Relaxed surfaces of Fe3Sn (P63/mmc)

Miller indices refer to the conventional cell with roughly a = 5.4 Å, c = 4.4 Å. A slab's termination, or an adsorbate's site, needn't be the most stable one. Unless it was free, the lattice is the bulk crystal's, which may come from another functional.

A (0001) slab with O added as an adsorbate (Fe12OSn4, net moment 30 μB), relaxed in RPBE with the first 8 atoms held:
17
Lattice="5.5375 0 0 -2.7687 4.7956 0 0 0 20.8082" pbc="T T F"
Sn 2.769 1.599 5.54
Fe 0 1.489 5.973
Fe -1.479 4.051 5.973
Fe 1.479 4.051 5.973
Fe 1.262 0.729 8.022
Fe 4.275 0.729 8.022
Fe 2.769 3.338 8.022
Sn 0 3.197 8.127
Sn 2.769 1.599 10.169
Fe 0 1.445 10.292
Fe -1.517 4.073 10.292
Fe 1.517 4.073 10.292
Fe 1.376 0.795 12.37
Fe 4.161 0.795 12.37
Fe 2.769 3.206 12.37
Sn 0 3.197 12.651
O 0 0 13.422

A (0001) slab with O added as an adsorbate (Fe12OSn4, net moment 30.2 μB), relaxed in RPBE with the first 8 atoms held:
17
Lattice="5.5375 0 0 -2.7687 4.7956 0 0 0 20.8082" pbc="T T F"
Sn 2.769 1.599 5.54
Fe 0 1.489 5.973
Fe -1.479 4.051 5.973
Fe 1.479 4.051 5.973
Fe 1.262 0.729 8.022
Fe 4.275 0.729 8.022
Fe 2.769 3.338 8.022
Sn 0 3.197 8.127
Sn 2.769 1.599 10.142
Fe 0 1.441 10.312
Fe -1.521 4.075 10.312
Fe 1.521 4.075 10.312
Fe 1.294 0.747 12.424
Fe 4.243 0.747 12.424
Fe 2.769 3.302 12.424
Sn 0 3.197 12.647
O 2.769 1.599 13.352
